Relaxed point defects in YAl3C3 (P63/mmc)

Each is one defect in a periodic cell, named by the atoms that it adds and removes. Nearby atoms may have rearranged, and its site needn't be the most stable one. Unless it was free, the lattice is the bulk crystal's, which may come from another functional.

C in place of one Y atom (Al54C55Y17, charge -1), loosely relaxed in r2SCAN+rVV10:
126
Lattice="10.2497 0 0 5.1248 8.8765 0 0 0 17.2502" pbc="T T T"
Y 8.573 2.928 0.049
Y 11.916 2.896 0.012
Y 6.815 5.966 0.048
Y 8.46 8.87 0.006
Y 6.829 0.039 0.133
Y 3.454 5.899 0.127
Y 10.252 5.922 0.066
C 5.115 1.008 1.534
C 3.431 3.924 1.531
C 6.815 3.933 1.528
C 10.248 3.91 1.673
C 8.51 6.92 1.665
C 11.967 6.91 1.696
C 1.775 1.025 1.791
C 8.46 1.031 1.818
C 5.126 6.807 1.831
Al 10.247 1.873 2.277
Al 3.476 2.007 2.346
Al 8.468 4.894 2.326
Al 12.008 4.861 2.33
Al 6.752 7.933 2.281
Al 13.754 7.938 2.281
Al 10.208 7.965 2.33
Al 6.761 2.036 2.365
Al 5.143 4.834 2.367
Al 1.719 0.991 4.087
Al 8.516 0.99 4.083
Al 10.241 3.916 4.149
Al 5.117 6.875 4.076
Al 11.971 6.91 4.092
Al 8.513 6.907 4.174
C 3.424 1.974 4.348
C 10.24 1.954 4.316
C 8.533 4.923 4.314
C 11.948 4.925 4.318
C 6.815 7.888 4.32
C 10.241 7.881 4.318
C 13.661 7.885 4.321
C 6.808 1.975 4.354
C 5.117 4.902 4.356
Al 5.12 0.982 4.554
Al 3.411 3.94 4.566
Al 6.827 3.94 4.595
Al 3.35 1.931 6.329
Al 6.892 1.923 6.327
Al 10.25 1.955 6.296
Al 5.114 5.007 6.328
Al 8.605 4.963 6.312
Al 11.893 4.97 6.318
Al 10.255 7.816 6.318
Al 6.815 7.899 6.297
Al 13.669 7.89 6.298
C 3.397 3.957 6.947
C 6.846 3.951 6.924
C 5.126 0.961 6.952
C 1.695 0.977 7.11
C 8.539 0.972 7.119
C 10.245 3.957 7.086
C 5.113 6.905 7.125
C 8.55 6.891 7.081
C 11.949 6.897 7.127
Y 0.011 0.009 8.635
Y 3.416 0.004 8.63
Y 6.838 0.007 8.633
Y 1.709 2.957 8.633
Y 5.129 2.96 8.583
Y 8.554 2.96 8.615
Y 3.422 5.922 8.634
Y 6.842 5.93 8.612
Y 10.248 5.918 8.66
C 3.437 1.987 10.153
C 6.831 1.994 10.209
C 10.259 1.983 10.183
C 5.14 4.924 10.226
C 6.846 7.897 10.183
C 8.535 4.928 10.338
C 11.978 4.917 10.344
C 10.247 7.918 10.345
C 13.684 7.903 10.368
Al 5.114 1.078 10.95
Al 3.482 3.893 10.949
Al 6.802 3.925 10.941
Al 10.251 3.882 10.938
Al 8.485 6.938 10.937
Al 11.966 6.91 10.914
Al 1.723 0.996 10.974
Al 8.566 1.061 10.959
Al 5.201 6.9 10.959
Al 8.559 4.943 12.703
Al 11.973 4.929 12.668
Al 10.253 7.909 12.658
Al 13.668 7.895 12.703
C 10.267 3.983 12.922
C 8.585 6.902 12.919
C 11.952 6.904 12.899
C 1.732 1.003 12.952
C 5.133 0.998 12.957
C 8.561 1 12.965
Al 6.835 1.98 13.041
C 3.428 3.954 12.956
C 6.85 3.96 12.957
Al 5.129 4.939 12.997
C 5.142 6.925 12.969
Al 3.418 1.978 13.206
Al 10.294 2.016 13.155
Al 6.898 7.91 13.158
Al 11.752 6.804 14.847
Al 8.602 1.152 14.939
Al 10.256 4.05 14.924
Al 5.315 6.877 14.943
Al 8.64 6.86 14.922
Al 1.643 0.949 14.987
Al 5.162 0.898 14.958
Al 3.367 4.032 14.956
Al 6.91 4 14.956
C 13.398 7.794 15.436
C 6.962 7.854 15.44
C 10.273 2.087 15.451
C 3.414 1.975 15.575
C 6.869 1.957 15.633
C 8.57 4.949 15.748
C 5.132 4.977 15.651
C 11.962 4.977 15.749
C 10.278 7.875 15.754
C 14.319 8.198 16.223
Y 5.126 2.961 17.218

C in place of one Y atom (Al54C55Y17, charge -3), loosely relaxed in r2SCAN+rVV10:
126
Lattice="10.2497 0 0 5.1248 8.8765 0 0 0 17.2502" pbc="T T T"
Y 6.884 0.001 0.035
Y 1.681 2.886 0.012
Y 8.571 2.912 0.041
Y 6.803 5.99 0.032
Y 3.458 5.919 0.107
Y 10.252 5.918 0.068
C 6.814 3.953 1.54
C 5.126 1.032 1.552
C 3.438 3.948 1.552
C 10.255 3.933 1.709
C 8.528 6.938 1.701
C 11.978 6.928 1.706
C 1.777 1.043 1.793
C 5.141 6.82 1.847
C 8.472 1.065 1.857
Al 13.768 7.962 2.246
Al 10.252 1.888 2.272
Al 3.483 2.016 2.331
Al 6.766 2.037 2.348
Al 8.465 4.893 2.311
Al 12.02 4.88 2.317
Al 6.755 7.952 2.258
Al 10.245 7.982 2.306
Al 5.149 4.846 2.355
Al 1.722 1.003 4.077
Al 8.518 1.008 4.052
Al 10.245 3.932 4.093
Al 5.123 6.891 4.052
Al 8.521 6.924 4.083
Al 11.983 6.926 4.061
C 3.425 1.986 4.341
C 10.247 1.972 4.319
C 8.537 4.938 4.308
C 11.951 4.942 4.313
C 6.824 7.901 4.311
C 10.249 7.892 4.305
C 13.668 7.902 4.313
C 6.808 1.99 4.352
C 5.119 4.915 4.353
Al 5.123 0.993 4.496
Al 3.412 3.953 4.527
Al 6.831 3.952 4.569
Al 3.358 1.939 6.322
Al 6.886 1.929 6.32
Al 10.249 1.967 6.294
Al 5.112 5.009 6.322
Al 8.607 4.974 6.305
Al 11.893 4.973 6.312
Al 10.251 7.825 6.306
Al 6.825 7.899 6.287
Al 13.67 7.897 6.288
C 6.847 3.955 6.926
C 5.126 0.965 6.963
C 3.396 3.958 6.952
C 1.697 0.981 7.105
C 8.537 0.98 7.117
C 10.243 3.962 7.099
C 5.116 6.91 7.113
C 8.553 6.896 7.094
C 11.946 6.902 7.12
Y 0.006 0.006 8.634
Y 3.413 0.005 8.63
Y 6.844 0.004 8.631
Y 1.708 2.957 8.639
Y 5.129 2.964 8.586
Y 8.551 2.954 8.625
Y 3.422 5.929 8.633
Y 6.833 5.93 8.613
Y 10.25 5.918 8.663
C 3.435 1.987 10.158
C 6.832 1.986 10.24
C 10.256 1.971 10.189
C 5.137 4.923 10.18
C 6.838 7.893 10.179
C 8.53 4.923 10.337
C 11.978 4.913 10.345
C 10.243 7.913 10.348
C 13.682 7.891 10.311
Al 10.248 3.874 10.945
Al 8.475 6.931 10.941
Al 11.982 6.913 10.925
Al 1.721 0.985 10.984
Al 8.572 1.009 10.974
Al 5.106 1.068 10.952
Al 3.5 3.902 10.963
Al 6.78 3.937 10.953
Al 5.176 6.889 10.982
Al 8.553 4.929 12.728
Al 11.967 4.914 12.69
Al 10.24 7.896 12.669
C 10.26 3.963 12.924
C 8.571 6.89 12.921
C 11.927 6.885 12.898
Al 13.654 7.854 12.897
C 1.729 0.989 12.961
C 5.13 0.987 12.958
C 8.559 0.976 12.98
Al 6.838 1.968 13.006
C 3.43 3.948 12.963
C 6.845 3.946 12.963
C 5.151 6.914 12.986
Al 3.413 1.97 13.233
Al 10.29 1.999 13.186
Al 5.132 4.937 13.194
Al 6.886 7.893 13.195
Al 10.252 4.04 14.931
Al 8.629 6.847 14.931
Al 11.739 6.81 14.854
Al 1.643 0.932 15.01
Al 5.167 0.889 14.958
Al 8.593 1.117 14.967
Al 3.343 4.024 14.966
Al 6.929 3.976 14.966
Al 5.233 6.952 15.005
C 10.271 2.07 15.447
C 13.408 7.774 15.351
C 6.958 7.847 15.451
C 6.869 1.943 15.647
C 3.417 1.962 15.553
C 5.131 4.955 15.555
C 8.571 4.923 15.726
C 11.949 4.959 15.724
C 10.238 7.846 15.732
C 14.263 8.158 16.29
Y 5.135 2.953 17.211
Y 8.516 8.87 17.243

C in place of one Y atom (Al54C55Y17, charge -2, atomic moments summing to 0.5 μB), loosely relaxed in r2SCAN+rVV10:
126
Lattice="10.2497 0 0 5.1248 8.8765 0 0 0 17.2502" pbc="T T T"
Y 1.672 2.892 0.009
Y 8.574 2.916 0.041
Y 6.808 5.978 0.039
Y 8.489 8.869 -0.001
Y 6.863 0.026 0.085
Y 3.456 5.909 0.115
Y 10.251 5.918 0.067
C 5.122 1.02 1.534
C 3.436 3.934 1.538
C 6.816 3.941 1.539
C 10.253 3.921 1.691
C 8.522 6.928 1.685
C 11.978 6.919 1.701
C 1.776 1.033 1.794
C 8.464 1.047 1.842
C 5.133 6.814 1.837
Al 10.249 1.881 2.274
Al 3.482 2.01 2.337
Al 8.468 4.891 2.319
Al 12.016 4.867 2.322
Al 6.755 7.942 2.269
Al 13.762 7.95 2.269
Al 10.229 7.977 2.318
Al 6.76 2.035 2.358
Al 5.145 4.838 2.36
Al 1.721 0.997 4.078
Al 8.517 1 4.066
Al 10.244 3.924 4.122
Al 5.122 6.883 4.065
Al 8.519 6.915 4.122
Al 11.977 6.917 4.07
C 3.425 1.979 4.344
C 10.245 1.963 4.317
C 8.536 4.931 4.311
C 11.95 4.933 4.314
C 6.821 7.894 4.314
C 10.247 7.886 4.311
C 13.665 7.893 4.318
C 6.807 1.983 4.353
C 5.118 4.909 4.353
Al 5.122 0.986 4.543
Al 3.412 3.946 4.544
Al 6.83 3.946 4.575
Al 3.352 1.938 6.326
Al 6.891 1.93 6.324
Al 10.25 1.961 6.293
Al 5.114 5.007 6.324
Al 8.606 4.969 6.308
Al 11.894 4.972 6.314
Al 10.253 7.817 6.312
Al 6.822 7.9 6.291
Al 13.668 7.894 6.293
C 5.126 0.964 6.95
C 3.397 3.959 6.949
C 6.847 3.955 6.927
C 1.695 0.979 7.107
C 8.539 0.976 7.118
C 10.245 3.959 7.09
C 5.114 6.909 7.118
C 8.551 6.894 7.089
C 11.949 6.9 7.126
Y 0.008 0.007 8.634
Y 3.415 0.007 8.631
Y 6.841 0.008 8.633
Y 1.712 2.955 8.636
Y 5.128 2.962 8.586
Y 8.552 2.956 8.618
Y 3.425 5.925 8.634
Y 6.836 5.93 8.612
Y 10.249 5.919 8.66
C 3.437 1.986 10.156
C 6.831 1.991 10.217
C 10.258 1.978 10.184
C 5.139 4.922 10.214
C 6.843 7.895 10.18
C 8.533 4.925 10.337
C 11.978 4.914 10.341
C 10.244 7.917 10.344
C 13.683 7.898 10.364
Al 6.795 3.926 10.948
Al 10.249 3.879 10.941
Al 8.481 6.935 10.939
Al 11.965 6.907 10.917
Al 1.722 0.991 10.981
Al 8.567 1.049 10.968
Al 5.113 1.074 10.954
Al 3.487 3.895 10.956
Al 5.197 6.894 10.97
Al 8.556 4.937 12.717
Al 11.97 4.923 12.683
Al 10.247 7.904 12.67
Al 13.662 7.881 12.743
C 10.263 3.975 12.922
C 8.577 6.897 12.92
C 11.94 6.896 12.896
C 1.73 0.997 12.957
C 5.132 0.993 12.96
C 8.561 0.989 12.977
C 3.428 3.95 12.96
C 6.848 3.953 12.961
C 5.143 6.922 12.979
Al 6.839 1.973 13.051
Al 5.13 4.939 13.066
Al 3.415 1.973 13.228
Al 10.292 2.01 13.177
Al 6.891 7.902 13.184
Al 11.75 6.8 14.848
Al 10.253 4.047 14.927
Al 8.633 6.854 14.927
Al 1.64 0.94 15
Al 5.163 0.89 14.96
Al 8.606 1.12 14.962
Al 3.36 4.033 14.96
Al 6.913 3.995 14.962
Al 5.262 6.913 14.975
C 10.275 2.085 15.445
C 6.956 7.849 15.443
C 13.388 7.754 15.42
C 6.867 1.949 15.632
C 3.415 1.968 15.562
C 5.129 4.968 15.618
C 8.569 4.938 15.736
C 11.951 4.963 15.737
C 10.257 7.858 15.741
C 14.284 8.206 16.246
Y 5.132 2.957 17.213

C in place of one Al atom (Al53C55Y18, charge +1), loosely relaxed in r2SCAN+rVV10:
126
Lattice="10.2497 0 0 5.1248 8.8765 0 0 0 17.2502" pbc="T T T"
Y 10.252 0.01 0.034
Y 8.551 2.96 0.033
Y 11.957 2.96 0.026
C 1.711 0.981 1.619
C 5.121 0.982 1.594
C 8.529 0.979 1.619
C 3.416 3.945 1.6
C 6.824 3.943 1.605
C 10.246 3.95 1.622
C 5.119 6.896 1.6
C 8.538 6.901 1.596
C 11.955 6.901 1.592
Al 3.417 1.968 2.315
Al 6.825 1.966 2.316
Al 10.246 1.971 2.32
Al 5.119 4.929 2.313
Al 8.539 4.934 2.315
Al 11.955 4.934 2.316
Al 6.833 7.887 2.313
Al 10.247 7.887 2.308
Al 13.658 7.886 2.315
Al 1.704 0.98 4.314
Al 5.119 0.982 4.313
Al 8.533 0.981 4.314
C 3.412 1.967 4.311
C 6.821 1.967 4.313
C 10.241 1.967 4.311
Al 3.412 3.942 4.319
Al 6.825 3.942 4.306
Al 10.243 3.944 4.313
C 5.117 4.926 4.311
C 8.53 4.928 4.312
C 11.953 4.928 4.313
Al 5.118 6.898 4.311
Al 8.535 6.899 4.303
Al 11.952 6.899 4.316
C 6.826 7.88 4.31
C 10.241 7.884 4.312
C 13.657 7.881 4.312
Al 3.417 1.965 6.308
Al 6.824 1.968 6.31
Al 10.246 1.972 6.302
Al 5.122 4.929 6.31
Al 8.537 4.935 6.308
Al 11.953 4.934 6.31
Al 6.836 7.884 6.306
Al 10.245 7.887 6.316
Al 13.657 7.887 6.309
C 1.709 0.978 6.999
C 5.119 0.983 7.032
C 8.531 0.982 7.001
C 3.417 3.943 7.017
C 6.825 3.945 7.023
C 10.245 3.95 7.003
C 5.122 6.897 7.019
C 8.536 6.9 7.034
C 11.953 6.901 7.032
Y 3.416 0.002 8.632
Y 6.836 0.006 8.635
Y 10.249 0.007 8.591
Y 1.706 2.956 8.592
Y 5.131 2.962 8.627
Y 8.543 2.958 8.594
Y 3.423 5.921 8.626
Y 6.835 5.92 8.63
Y 10.248 5.92 8.634
C 10.253 1.977 10.053
C 5.131 4.937 10.23
C 10.257 7.898 10.237
C 3.405 1.974 10.282
C 6.859 1.972 10.295
C 8.562 4.924 10.291
C 11.951 4.923 10.285
C 6.833 7.917 10.306
C 13.676 7.913 10.269
Al 1.643 1.044 10.896
Al 8.618 1.025 10.903
Al 10.258 3.865 10.898
Al 3.427 3.952 10.943
Al 6.834 3.953 10.946
Al 5.118 6.905 10.945
Al 8.551 6.908 10.95
Al 5.129 0.994 10.955
Al 11.97 6.911 10.954
C 5.134 1.002 12.938
C 1.355 1.208 12.934
C 8.911 1.202 12.938
Al 6.904 2.018 12.936
C 10.256 1.977 12.936
C 10.262 3.533 12.934
C 3.442 3.964 12.936
C 6.826 3.964 12.939
Al 5.133 4.939 12.937
Al 8.547 4.865 12.924
Al 11.966 4.863 12.936
C 5.135 6.893 12.938
C 8.547 6.91 12.936
C 11.973 6.91 12.937
Al 6.777 7.931 12.889
Al 10.258 7.898 12.937
Al 3.357 2.018 12.951
Al 13.738 7.932 12.989
Al 5.132 0.993 14.921
Al 3.427 3.956 14.928
Al 6.838 3.954 14.933
Al 5.144 6.905 14.932
Al 8.54 6.91 14.92
Al 11.959 6.906 14.92
Al 1.639 1.027 14.97
Al 8.62 1.042 14.975
Al 10.254 3.866 14.971
C 3.401 1.972 15.575
C 6.859 1.972 15.587
C 5.132 4.937 15.648
C 8.563 4.925 15.593
C 11.949 4.922 15.582
C 6.836 7.914 15.607
C 10.255 7.896 15.634
C 13.677 7.917 15.566
C 10.256 1.979 15.819
Y 3.421 0.004 17.24
Y 6.831 0 17.24
Y 5.125 2.957 17.247
Y 6.841 5.921 17.247
Y 10.253 5.921 17.24
Y 13.663 5.92 17.245

Y in place of one C atom (Al54C53Y19, charge +1), loosely relaxed in r2SCAN+rVV10:
126
Lattice="10.2497 0 0 5.1248 8.8765 0 0 0 17.2502" pbc="T T T"
Y 3.429 0.011 0.042
Y 6.834 0.012 0.035
Y 10.253 0.016 0.018
Y 8.546 2.993 0.003
Y 11.964 2.994 0.006
Y 6.846 5.942 0.034
Y 13.666 5.943 0.037
Y 10.259 5.951 0.081
C 1.695 0.999 1.502
C 5.121 1.008 1.505
C 8.545 0.998 1.509
C 3.413 3.943 1.519
C 6.83 3.942 1.523
C 10.246 3.929 1.534
C 5.119 6.935 1.525
C 8.527 6.924 1.691
C 11.961 6.923 1.692
Al 3.417 1.983 2.316
Al 6.826 1.982 2.314
Al 10.249 1.977 2.32
Al 5.123 4.94 2.31
Al 8.539 4.874 2.316
Al 11.961 4.873 2.317
Al 6.776 7.935 2.315
Al 13.716 7.931 2.314
Al 10.247 7.976 2.315
Al 8.54 6.905 4.073
Al 11.952 6.905 4.079
C 3.411 1.975 4.288
C 6.829 1.975 4.289
C 10.246 1.973 4.301
C 5.123 4.929 4.284
C 8.54 4.933 4.292
C 11.954 4.931 4.291
C 6.832 7.889 4.282
C 10.243 7.89 4.285
C 13.659 7.89 4.28
Al 3.417 3.949 4.436
Al 10.25 3.947 4.449
Al 6.836 3.951 4.427
Al 1.707 0.987 4.495
Al 5.122 0.987 4.516
Al 8.542 0.989 4.472
Al 5.125 6.907 4.481
Al 13.563 7.83 6.247
Al 3.404 1.99 6.29
Al 6.837 1.988 6.289
Al 10.249 1.993 6.314
Al 5.125 4.928 6.289
Al 8.549 4.984 6.296
Al 11.951 4.981 6.292
Al 6.927 7.832 6.254
Al 10.237 7.807 6.267
C 5.128 6.899 6.836
C 1.726 0.962 6.857
C 5.123 0.979 6.857
C 8.526 0.968 6.876
C 3.418 3.963 6.912
C 6.85 3.961 6.926
C 10.257 3.968 6.93
C 11.942 6.893 7.046
C 8.562 6.891 7.061
Y 5.095 8.749 8.316
Y 3.405 0.02 8.526
Y 6.806 0.004 8.513
Y 5.111 2.978 8.54
Y 1.716 2.961 8.597
Y 8.526 2.95 8.589
Y 6.838 5.898 8.611
Y 10.257 5.913 8.623
Y 13.644 5.889 8.618
C 3.447 1.99 10.147
C 6.758 2.026 10.104
C 6.82 7.929 10.237
C 13.714 7.973 10.223
C 5.098 4.923 10.32
C 8.491 4.936 10.31
C 11.97 4.956 10.318
C 10.224 7.936 10.384
Al 5.148 1.137 10.904
Al 3.408 3.888 10.941
Al 6.812 3.904 10.926
Al 10.248 4.01 10.917
Al 5.129 6.854 10.929
Al 8.484 6.874 10.913
Al 12.027 6.936 10.915
Al 7.747 0.725 11.134
Y 10.36 0.777 11.096
Al 2.688 0.563 11.244
Al 10.252 7.919 12.636
Al 5.114 4.951 12.766
Al 8.518 4.961 12.757
Al 11.966 4.981 12.756
C 1.721 1.01 12.938
C 5.12 1.02 12.924
C 8.575 1.038 12.91
C 3.409 3.994 12.948
C 6.824 3.987 12.939
C 10.249 4.023 12.942
C 5.128 6.938 12.938
C 8.55 6.944 12.924
C 11.96 6.954 12.924
Al 13.668 7.875 13.225
Al 3.447 2.071 13.311
Al 6.806 2.056 13.294
Al 6.834 7.848 13.276
Al 10.257 2.13 13.421
Al 5.128 0.891 14.948
Al 3.404 4.094 14.94
Al 6.835 4.087 14.934
Al 8.643 6.899 14.939
Al 11.875 6.91 14.932
Al 1.743 0.978 14.991
Al 8.523 0.984 14.976
Al 10.25 4.152 14.955
Al 5.116 6.85 14.961
C 3.43 2.001 15.494
C 6.828 1.995 15.48
C 10.255 2.013 15.476
C 6.847 7.885 15.505
C 13.652 7.899 15.503
C 5.121 4.969 15.707
C 8.546 4.989 15.705
C 11.949 4.997 15.707
C 10.253 7.892 15.737
Y 5.131 2.987 17.237

Y in place of one C atom (Al54C53Y19, charge +3), loosely relaxed in r2SCAN+rVV10:
126
Lattice="10.2497 0 0 5.1248 8.8765 0 0 0 17.2502" pbc="T T T"
Y 6.851 5.926 0.046
C 1.756 1.01 1.425
C 10.297 3.966 1.423
C 3.419 3.942 1.47
C 5.119 0.991 1.727
C 8.624 1.03 1.651
C 6.852 3.922 1.749
C 11.962 6.892 1.729
C 5.117 6.928 1.752
C 8.543 6.903 1.79
Al 10.427 2.069 2.126
Al 6.867 1.94 2.276
Al 3.29 2.07 2.259
Al 11.977 4.764 2.261
Al 5.057 4.891 2.303
Al 8.655 4.857 2.305
Al 10.253 7.887 2.252
Al 13.659 7.931 2.278
Al 6.827 8.015 2.305
Al 4.957 1.049 3.888
Al 11.935 6.723 3.887
Al 6.818 3.938 4.042
Al 5.112 6.893 4.045
Al 8.524 6.892 4.049
Y 8.922 1.208 4.255
C 6.694 1.89 4.342
C 3.353 2.023 4.278
C 8.577 4.847 4.31
C 11.974 4.847 4.279
C 5.144 4.94 4.305
C 13.531 7.809 4.343
C 10.31 7.92 4.328
C 6.781 7.961 4.31
Al 1.697 1.075 4.572
Al 10.321 3.911 4.619
Al 3.454 3.964 4.571
Al 11.897 8.84 5.295
Al 3.544 1.945 6.288
Al 6.813 2.202 6.347
Al 5.22 4.984 6.311
Al 8.493 4.961 6.315
Al 12.01 5.055 6.292
Al 6.835 7.839 6.315
Al 13.854 7.754 6.348
Al 10.052 7.768 6.354
Al 10.342 2.018 6.503
C 8.581 1.004 6.905
C 3.474 3.976 6.885
C 10.291 4.027 6.924
C 5.225 0.935 6.98
C 1.796 0.979 6.955
C 11.967 7.011 6.982
C 6.857 4.01 7.121
C 5.193 6.892 7.122
C 8.493 6.875 7.1
Y 6.861 0.017 8.594
Y 1.766 2.989 8.617
Y 0.039 0.022 8.682
Y 3.437 0.023 8.666
Y 5.152 2.99 8.683
Y 8.581 2.981 8.684
Y 3.458 5.923 8.687
Y 6.861 5.932 8.699
Y 10.281 5.922 8.676
C 3.454 2 10.167
C 6.871 1.996 10.213
C 10.299 2.001 10.165
C 12 4.947 10.189
C 10.293 7.913 10.241
C 13.704 7.91 10.249
C 5.151 4.944 10.317
C 8.597 4.947 10.318
C 6.878 7.926 10.321
Al 5.153 1.017 10.946
Al 8.586 1.021 10.946
Al 6.877 3.933 10.949
Al 5.146 6.943 10.947
Al 8.607 6.943 10.948
Al 11.991 6.917 10.945
Al 1.748 1.067 10.956
Al 3.407 3.931 10.957
Al 10.335 3.934 10.955
Al 5.16 4.952 12.752
Al 8.58 4.954 12.766
Al 6.872 7.912 12.765
C 1.749 1.009 12.938
C 5.166 1.008 12.931
C 8.577 1.008 12.931
Al 6.869 1.996 12.947
C 3.457 3.968 12.938
C 6.871 3.97 12.939
C 10.288 3.969 12.936
C 5.165 6.925 12.939
C 8.58 6.927 12.937
C 11.997 6.931 12.93
Al 10.285 7.91 12.904
Al 13.704 7.909 12.877
Al 11.995 4.956 13.046
Al 3.456 1.993 13.103
Al 10.285 1.992 13.119
Al 1.746 0.925 14.913
Al 5.181 0.985 14.918
Al 8.543 0.974 14.918
Al 3.501 4.005 14.916
Al 6.861 4.005 14.927
Al 10.227 4.012 14.91
Al 5.182 6.902 14.926
Al 8.548 6.907 14.921
Al 11.997 6.947 14.915
C 3.468 1.981 15.55
C 10.267 1.98 15.532
C 6.86 1.984 15.647
C 11.992 4.973 15.573
C 5.172 4.96 15.738
C 8.555 4.968 15.715
C 6.871 7.88 15.715
C 10.286 7.909 15.658
C 13.691 7.904 15.67
Y 1.73 2.964 17.079
Y 0.014 0.012 17.198
Y 3.43 0.02 17.206
Y 6.847 0.004 17.2
Y 5.141 2.967 17.215
Y 8.565 2.956 17.193
Y 3.434 5.925 17.219
Y 10.28 5.916 17.201

Y in place of one C atom (Al54C53Y19, charge +5), loosely relaxed in r2SCAN+rVV10:
126
Lattice="10.2497 0 0 5.1248 8.8765 0 0 0 17.2502" pbc="T T T"
Y 1.73 2.935 0.018
Y 8.532 2.937 0.017
Y 3.432 5.892 0.017
Y 6.827 5.893 0.01
Y 8.56 8.867 0.023
Y 11.949 8.864 0.027
Y 5.133 2.935 0.092
Y 10.256 5.901 0.06
C 1.691 0.945 1.494
C 8.551 0.944 1.483
C 5.121 6.891 1.546
C 8.54 6.874 1.543
C 3.398 3.922 1.617
C 10.245 3.918 1.622
C 11.951 6.874 1.589
C 5.121 0.938 1.666
C 6.84 3.923 1.664
Al 3.36 1.934 2.303
Al 6.89 1.915 2.302
Al 10.245 1.883 2.29
Al 5.108 4.936 2.3
Al 8.536 4.938 2.3
Al 11.967 4.909 2.299
Al 10.23 7.829 2.306
Al 6.828 7.881 2.293
Al 13.682 7.894 2.291
Al 5.122 0.949 4.088
Al 6.832 3.914 4.119
Al 10.243 3.905 4.128
Al 3.408 3.914 4.217
Al 11.953 6.877 4.226
C 3.413 1.936 4.276
C 6.823 1.939 4.274
C 10.242 1.935 4.275
C 5.117 4.902 4.283
C 8.54 4.898 4.286
C 11.944 4.898 4.284
Al 5.12 6.879 4.29
Al 8.54 6.875 4.348
C 6.828 7.859 4.278
C 10.244 7.857 4.285
C 13.659 7.861 4.274
Al 1.705 0.957 4.431
Al 8.531 0.958 4.465
Al 3.502 1.932 6.243
Al 6.737 1.956 6.243
Al 10.247 1.986 6.257
Al 5.136 4.875 6.261
Al 8.542 4.904 6.258
Al 11.934 4.933 6.255
Al 6.835 7.829 6.263
Al 13.643 7.817 6.256
Al 10.263 7.867 6.265
C 1.719 0.963 6.917
C 8.517 0.962 6.898
C 3.428 3.906 7.015
C 6.809 3.902 7.043
C 5.117 6.865 6.993
C 8.536 6.87 6.964
C 11.956 6.868 7.008
C 5.122 0.959 7.063
C 10.243 3.891 7.077
Y 1.835 2.945 8.392
Y 8.424 2.943 8.406
Y 5.133 8.83 8.484
Y 8.557 8.845 8.529
Y 11.958 8.846 8.532
Y 3.441 5.896 8.562
Y 6.824 5.897 8.579
Y 10.255 5.899 8.625
Y 5.127 2.942 8.685
C 6.786 7.877 10.09
C 13.72 7.875 10.104
C 8.572 4.972 10.232
C 10.252 7.803 10.238
C 3.386 1.951 10.317
C 6.879 1.956 10.324
C 5.125 4.919 10.328
C 11.91 4.972 10.261
Al 1.796 0.792 10.949
Y 10.226 3.366 10.876
Al 5.127 6.948 10.928
Al 8.362 6.992 10.884
Al 12.149 6.986 10.881
Al 5.131 0.847 10.961
Al 8.469 0.786 10.951
Al 3.333 3.987 10.962
Al 6.912 3.987 10.959
Al 10.262 5.837 11.866
Al 3.433 1.969 12.734
Al 6.834 1.971 12.731
Al 5.129 4.913 12.701
C 1.719 0.974 12.925
C 5.135 1.007 12.948
C 8.552 0.975 12.926
C 8.642 6.826 12.901
C 11.878 6.827 12.9
C 5.133 6.878 12.926
C 3.462 3.91 12.963
C 6.804 3.914 12.962
C 10.255 4.035 13.035
Al 6.835 7.847 13.194
Al 13.675 7.849 13.188
Al 12.083 4.847 13.346
Al 8.429 4.85 13.348
Al 10.257 7.989 13.303
Al 10.257 1.913 13.379
Al 1.836 0.99 14.947
Al 8.426 0.992 14.946
Al 5.128 6.778 14.921
Al 5.132 1.096 14.957
Al 3.552 3.857 14.967
Al 6.709 3.858 14.966
Al 10.256 3.973 15.037
Al 8.566 6.883 14.987
Al 11.949 6.882 14.984
C 10.253 1.961 15.493
C 8.508 4.905 15.545
C 11.998 4.907 15.545
C 6.853 7.855 15.48
C 10.256 7.893 15.514
C 13.655 7.859 15.478
C 3.446 1.959 15.743
C 6.815 1.962 15.743
C 5.13 4.89 15.756
Y 5.132 8.852 17.192
